Relaxed surfaces of NbGaSi (Cmcm)

Miller indices refer to the conventional cell with roughly a = 3.6 Å, b = 14.1 Å, c = 3.6 Å. A slab's termination, or an adsorbate's site, needn't be the most stable one. Unless it was free, the lattice is the bulk crystal's, which may come from another functional.

A (010) slab (4 Ga, 4 Nb and 4 Si atoms), relaxed in r2SCAN:
12
Lattice="3.6051 0 0 0 3.6352 0 0 0 27.2549" pbc="T T F"
Si 0 0.909 7.5
Nb 1.803 2.726 7.945
Ga 1.803 0.909 10.084
Ga 0 2.726 10.085
Nb 0 0.909 12.269
Si 1.803 2.726 12.815
Si 1.803 0.909 14.44
Nb 0 2.726 14.986
Ga 0 0.909 17.17
Ga 1.803 2.726 17.17
Nb 1.803 0.909 19.309
Si 0 2.726 19.755

A (131) slab (10 Ga, 10 Nb and 10 Si atoms), relaxed in r2SCAN:
30
Lattice="5.1197 0 0 -1.3119 8.0291 0 0 0 24.1178" pbc="T T F"
Si 3.146 2.995 7.335
Ga -0.664 5.895 7.409
Ga 1.848 5.875 7.429
Si 4.427 0.905 7.519
Nb 1.893 0.471 7.667
Nb 0.604 3.261 7.776
Si 0.588 1.59 9.657
Nb 3.169 7.167 9.703
Ga 1.879 4.636 9.765
Ga -0.681 4.657 9.761
Nb 3.182 2.086 9.902
Si 0.604 7.573 9.99
Si 3.195 0.405 11.91
Ga 4.476 3.388 12.048
Nb 0.622 5.917 11.98
Nb 0.647 0.888 12.138
Ga 1.913 3.417 12.07
Si 3.194 6.4 12.208
Si -0.646 7.261 14.128
Nb 3.207 4.719 14.216
Ga 1.951 2.148 14.357
Ga 4.51 2.169 14.353
Nb 1.909 7.667 14.415
Si 0.682 5.215 14.461
Nb 0.665 3.544 16.342
Nb -0.624 6.334 16.45
Si 1.962 5.9 16.599
Ga 1.933 0.91 16.709
Ga 4.541 0.93 16.689
Si 3.243 3.81 16.783

A (151) slab (12 Ga, 12 Nb and 12 Si atoms), relaxed in r2SCAN:
36
Lattice="5.1197 0 0 1.2267 9.5224 0 0 0 26.1618" pbc="T T F"
Ga 3.088 8.226 7.905
Nb 1.859 1.295 8.151
Si 4.392 1.709 8.154
Si 3.124 3.759 8.386
Nb 0.58 3.909 8.92
Ga 1.812 6.394 9.105
Ga 4.451 6.42 9.05
Nb 5.714 8.963 9.806
Si 3.149 9.4 10.248
Si 0.549 1.852 10.361
Nb 3.156 2.287 10.691
Ga 1.863 4.776 11.157
Ga 4.416 4.802 11.152
Nb 3.173 7.221 11.686
Si 5.745 7.622 12.02
Si 3.234 0.163 12.234
Nb 0.664 0.561 12.592
Ga 4.478 3.025 13.069
Ga 1.911 3.057 13.093
Nb 5.725 5.521 13.569
Si 3.155 5.919 13.928
Si 1.871 7.982 14.142
Nb 4.443 8.383 14.476
Ga 1.973 1.28 15.01
Ga 4.526 1.306 15.005
Nb 3.233 3.795 15.471
Si 0.72 4.23 15.8
Si 4.467 6.204 15.914
Nb 1.901 6.642 16.356
Ga 3.165 9.184 17.111
Ga 5.804 9.21 17.056
Nb 0.689 2.173 17.241
Si 3.265 2.323 17.776
Si 1.997 4.372 18.008
Nb 4.53 4.787 18.011
Ga 4.527 7.378 18.257

A (111) slab (20 Ga, 20 Nb and 20 Si atoms), relaxed in r2SCAN:
60
Lattice="5.1197 0 0 2.5386 14.3334 0 0 0 27.3754" pbc="T T F"
Ga 1.774 3.869 7.504
Ga 4.34 4.123 7.576
Si 0.571 1.243 8.121
Si 1.903 8.352 8.068
Nb 3.157 1.725 8.437
Nb 4.48 8.614 8.394
Si 3.153 6.387 8.875
Si 4.447 13.698 8.932
Nb 5.727 5.933 9.094
Nb 7.025 13.296 9.191
Ga 3.164 10.809 9.487
Ga 5.734 10.815 9.451
Ga 4.452 3.537 10.043
Ga 1.897 3.585 10.046
Si 3.167 0.66 10.737
Si 4.438 7.768 10.706
Nb 0.629 1.211 10.841
Nb 1.902 8.316 10.775
Nb 4.472 12.71 11.547
Nb 3.196 5.498 11.582
Si 5.768 5.977 11.66
Si 7.031 13.161 11.682
Ga 3.189 10.307 12.193
Ga 5.749 10.326 12.185
Ga 1.919 3.092 12.574
Ga 4.479 3.127 12.582
Si 0.657 0.236 13.237
Si 1.932 7.4 13.2
Nb 3.23 0.775 13.327
Nb 4.501 7.925 13.281
Nb 7.052 12.187 14.049
Nb 5.781 5.037 14.094
Si 4.505 12.726 14.138
Si 3.23 5.562 14.175
Ga 5.803 9.835 14.793
Ga 3.243 9.87 14.802
Ga 4.533 2.636 15.19
Ga 1.973 2.655 15.183
Si 4.514 6.985 15.715
Si 5.789 14.135 15.693
Nb 0.69 0.252 15.829
Nb 1.966 7.464 15.793
Nb 4.533 11.751 16.535
Nb 3.26 4.646 16.601
Si 7.115 12.302 16.638
Si 5.844 5.194 16.669
Ga 3.265 9.377 17.329
Ga 5.83 9.425 17.333
Ga 4.548 2.147 17.924
Ga 1.998 2.153 17.889
Nb 5.795 14 18.184
Nb 4.555 7.029 18.282
Si 3.254 13.597 18.443
Si 2.01 6.575 18.5
Nb 2.005 11.237 18.938
Nb 5.802 4.348 18.982
Si 3.259 4.61 19.307
Si 4.591 11.719 19.254
Ga 5.942 8.839 19.799
Ga 3.389 9.093 19.871

A (101) slab (16 Ga, 16 Nb and 16 Si atoms), relaxed in r2SCAN:
48
Lattice="5.1197 0 0 0 14.103 0 0 0 23.7392" pbc="T T F"
Si 4.486 7.863 7.302
Si 1.926 13.292 7.302
Ga 4.397 3.425 7.566
Ga 1.838 3.626 7.566
Nb 1.946 8.225 7.574
Nb 4.505 12.929 7.574
Ga 0.626 10.571 8.257
Ga 3.186 10.584 8.257
Si 3.184 0.957 8.431
Si 0.624 6.094 8.431
Nb 0.631 1.358 8.735
Nb 3.191 5.694 8.735
Si 1.905 7.806 9.997
Nb 4.491 8.355 9.963
Nb 1.931 12.8 9.963
Si 4.465 13.348 9.997
Ga 1.919 3.503 10.125
Ga 4.479 3.549 10.125
Ga 0.669 10.559 10.989
Ga 3.229 10.595 10.989
Si 0.673 0.856 11.242
Nb 3.216 1.347 11.236
Nb 0.657 5.705 11.236
Si 3.232 6.196 11.242
Si 4.511 7.907 12.497
Nb 1.967 8.398 12.503
Nb 4.527 12.756 12.503
Si 1.951 13.248 12.497
Ga 1.955 3.544 12.75
Ga 4.514 3.508 12.75
Ga 0.705 10.6 13.615
Ga 3.265 10.555 13.615
Si 3.278 0.755 13.742
Si 0.718 6.297 13.742
Nb 0.693 1.303 13.776
Nb 3.253 5.748 13.776
Nb 4.552 8.409 15.004
Nb 1.992 12.745 15.004
Si 1.999 8.009 15.308
Si 4.559 13.146 15.308
Ga 1.997 3.532 15.483
Ga 4.557 3.519 15.483
Nb 3.238 1.174 16.165
Nb 0.678 5.878 16.165
Ga 0.786 10.477 16.173
Ga 3.346 10.678 16.173
Si 0.698 0.811 16.438
Si 3.257 6.24 16.438
